Relaxed surfaces of BeAl2Te4 (Amm2)

Miller indices refer to the conventional cell with roughly a = 4.1 Å, b = 10.4 Å, c = 9.6 Å. A slab's termination, or an adsorbate's site, needn't be the most stable one. Unless it was free, the lattice is the bulk crystal's, which may come from another functional.

A (010) slab (6 Al, 3 Be and 12 Te atoms), relaxed in r2SCAN+rVV10:
21
Lattice="4.1252 0 0 0 9.5725 0 0 0 28.5904" pbc="T T F"
Te 0 5.36 7.119
Al 2.063 6.804 7.964
Te 2.063 9.348 8.289
Be 0 4.884 9.589
Te 2.063 5.921 10.508
Al 2.063 8.588 10.726
Te 0 2.759 10.856
Te 0 8.451 12.344
Al 2.063 3.43 12.456
Be 0 0.268 14.295
Te 2.063 1.498 14.295
Te 2.063 5.257 14.295
Al 2.063 3.43 16.135
Te 0 8.451 16.246
Te 0 2.759 17.734
Al 2.063 8.588 17.864
Te 2.063 5.921 18.083
Be 0 4.884 19.001
Te 2.063 9.348 20.301
Al 2.063 6.804 20.627
Te 0 5.36 21.471

A (111) slab (8 Al, 4 Be and 16 Te atoms), relaxed in r2SCAN+rVV10 with the first 14 atoms held:
28
Lattice="7.0937 0 0 0.6348 8.1813 0 0 0 26.4406" pbc="T T F"
Te 2.809 0.467 10.692
Al 5.327 0.279 10.802
Be 7.1 4.154 10.928
Te 2.489 4.278 10.855
Al 3.435 6.466 11.967
Te 6.735 2.029 12.168
Te 6.151 6.09 12.186
Te 2.809 2.547 14.255
Al 5.327 2.359 14.364
Te 2.489 6.358 14.418
Be 7.1 6.234 14.49
Al 2.8 0.364 15.529
Te 6.735 4.109 15.731
Te 6.151 8.17 15.748
Te 3.057 6.295 6.817
Te 2.325 2.283 7.148
Al 3.428 0.065 8.101
Be 7.168 2.17 8.085
Te 6.132 0.015 8.294
Al 3.518 4.335 8.427
Te 6.2 4.234 8.627
Te 1.869 0.243 17.977
Al 5.407 4.642 18.04
Te 2.783 4.803 18.028
Be 6.385 0.183 18.073
Al 3.231 2.395 18.367
Te 5.627 2.202 19.253
Te 6.508 6.49 19.403

A (102) slab (8 Al, 4 Be and 16 Te atoms), relaxed in r2SCAN+rVV10 with the first 10 atoms held:
28
Lattice="8.2059 0 0 1.525 8.063 0 0 0 26.759" pbc="T T F"
Al 7.516 1.651 11.593
Al 3.019 7.078 11.593
Be 3.515 2.913 12.355
Te 1.658 1.374 12.999
Te 5.662 2.185 13.379
Te 3.199 5.157 13.379
Te 6.975 5.779 13.504
Al 9.151 5.36 14.718
Al 6.967 7.996 14.718
Be 1.441 1.194 15.48
Te 1.22 1.408 6.903
Te 1.826 5.41 6.91
Al 2.647 7.368 8.318
Al 1.586 3.403 8.47
Te 4.925 6.876 9.808
Be 5.379 4.509 9.852
Te 3.764 2.804 9.959
Te 7.719 3.857 10.247
Te 8.97 7.441 10.348
Te 9.341 7.72 16.069
Te 1.115 3.402 16.468
Te 3.583 0.434 16.575
Te 4.832 3.813 16.937
Al 5.597 6.106 17.401
Al 7.189 3.47 18.03
Be 8.621 7.815 18.372
Te 7.386 5.941 19.249
Te 7.348 1.566 19.735

A (131) slab (10 Al, 5 Be and 20 Te atoms), relaxed in r2SCAN+rVV10 with the first 14 atoms held:
35
Lattice="8.2059 0 0 -3.5096 9.8149 0 0 0 27.0454" pbc="T T F"
Te 5.895 4.87 11.533
Te 1.692 4.267 12.196
Al 3.546 6.131 12.214
Al -0.402 9.387 12.264
Te 5.362 0.911 12.467
Te 0.932 0.607 13.024
Be -0.454 5.03 13.194
Te -0.238 7.346 14.1
Al 5.182 2.048 14.831
Te 3.766 6.742 14.763
Al -2.586 8.606 14.781
Te -0.77 3.386 15.034
Te 3.005 3.083 15.591
Be 1.619 7.505 15.761
Te 5.344 6.089 7.206
Te 0.869 5.419 7.755
Al 3.104 6.382 8.305
Te 3.803 2.547 8.946
Te -0.081 1.643 9.222
Be 2.104 0.88 9.353
Al 1.451 3.663 9.587
Al -2.323 6.85 9.599
Te -0.345 8.557 9.759
Te 3.576 7.979 10.352
Be 5.058 2.661 10.919
Te 1.807 9.812 16.553
Te -2.432 9.262 17.311
Al 2.984 1.242 17.398
Al -0.912 4.809 17.37
Be 7.354 0.809 17.528
Te 1.19 6.203 17.691
Te 5.095 5.882 18.279
Al 4.7 3.449 18.664
Te 7.206 2.63 18.979
Te 2.985 2 19.828
